Relaxed surfaces of ScCuS2 (P3m1)

Miller indices refer to the conventional cell with roughly a = 3.7 Å, c = 6.1 Å. A slab's termination, or an adsorbate's site, needn't be the most stable one. Unless it was free, the lattice is the bulk crystal's, which may come from another functional.

A (10-11) slab (5 Cu, 10 S and 5 Sc atoms), relaxed in r2SCAN with the first 4 atoms held:
20
Lattice="3.7343 0 0 1.8672 6.8142 0 0 0 27.3583" pbc="T T F"
Cu 3.734 5.322 13.143
S 1.867 4.07 13.693
Sc 3.734 2.192 13.905
S 1.867 0.496 14.215
S 3.734 0.196 7.824
Cu 1.867 1.395 8.208
Sc 3.734 5.303 8.438
S 1.867 3.587 8.465
Cu 3.735 0.161 10.143
S 3.734 5.678 10.867
Sc 1.867 3.743 11.128
S 3.734 2.072 11.318
Cu 1.867 3.764 16.005
S 3.734 2.551 16.511
Sc 1.867 0.704 16.834
S 1.867 5.797 16.936
Cu 3.734 2.249 18.956
S 1.867 0.915 19.355
Sc 1.867 5.781 19.422
S 3.734 4.272 19.957

A (11-20) slab (7 Cu, 14 S and 7 Sc atoms), relaxed in r2SCAN:
28
Lattice="5.9979 0 0 0 6.4681 0 0 0 26.103" pbc="T T F"
S 4.673 1.271 7.315
S 1.387 5.324 7.375
Sc 5.984 3.287 7.756
Cu 2.647 0.616 7.939
Sc 5.926 0.068 9.145
Cu 2.324 4.382 9.227
S 1.561 2.151 9.301
S 4.575 4.37 9.391
Cu 2.385 1.071 11.2
S 4.641 1.099 11.168
Sc 5.974 3.252 11.247
S 1.497 5.404 11.175
Sc 5.969 0.015 13.052
S 1.541 2.171 13.052
S 4.601 4.334 13.052
Cu 2.34 4.353 13.052
Cu 2.385 1.071 14.903
S 4.641 1.099 14.935
Sc 5.974 3.252 14.856
S 1.497 5.404 14.928
S 4.575 4.37 16.712
S 1.561 2.151 16.802
Cu 2.324 4.382 16.876
Sc 5.926 0.068 16.958
Cu 2.647 0.616 18.164
Sc 5.984 3.287 18.347
S 1.387 5.324 18.728
S 4.673 1.271 18.788

A (10-12) slab (7 Cu, 14 S and 7 Sc atoms), relaxed in r2SCAN with the first 12 atoms held:
28
Lattice="3.7343 0 0 0 8.821 0 0 0 28.753" pbc="T T F"
S 1.867 6.437 11.848
Sc 0 8.143 12.102
Cu 0 2.53 12.391
S 1.867 1.168 12.507
S 0 4.066 14.047
Sc 1.867 5.771 14.301
Cu 1.867 0.159 14.59
S 0 7.617 14.706
S 1.867 1.695 16.246
Sc 0 3.4 16.5
Cu 0 6.609 16.789
S 1.867 5.246 16.905
S 1.867 2.36 7.442
Sc 0 3.979 7.901
S 1.867 5.828 7.902
Cu 0 6.856 8.575
S 0 8.786 9.638
Sc 1.867 1.665 9.839
Cu 1.867 5.047 10.074
S 0 3.549 10.343
S 0 8.178 18.378
Sc 1.867 1.071 18.694
S 0 2.916 19.133
Cu 1.867 4.343 19.07
Sc 0 7.359 20.709
S 1.867 5.764 20.814
Cu 0 1.528 20.888
S 1.867 0.416 21.361

A (10-13) slab (7 Cu, 14 S and 7 Sc atoms), relaxed in r2SCAN with the first 9 atoms held:
28
Lattice="3.7343 0 0 1.8672 11.4064 0 0 0 26.5835" pbc="T T F"
Sc 1.867 9.048 11.429
S 3.734 10.781 12.182
Cu 3.734 0.734 12.331
S 1.867 4.673 12.552
Sc 3.734 6.297 13.129
S 1.867 8.03 13.883
Cu 3.734 9.39 14.032
S 3.734 1.922 14.252
Sc 1.867 3.546 14.83
S 1.867 1.529 7.436
Sc 3.734 3.011 8.217
S 1.867 4.835 8.593
S 1.867 10.096 9.175
Cu 3.734 5.712 9.447
Sc 1.867 0.28 9.596
S 3.734 2.116 10.525
Cu 1.867 3.607 10.55
S 3.734 7.388 10.882
S 3.734 5.289 15.635
Cu 1.867 6.731 15.802
S 3.734 10.581 15.915
Sc 3.734 0.75 16.509
Cu 3.734 3.669 17.127
S 1.867 2.525 17.485
S 1.867 7.695 17.841
Sc 3.734 9.274 18.034
Cu 1.867 0.733 18.795
S 1.867 10.978 19.048
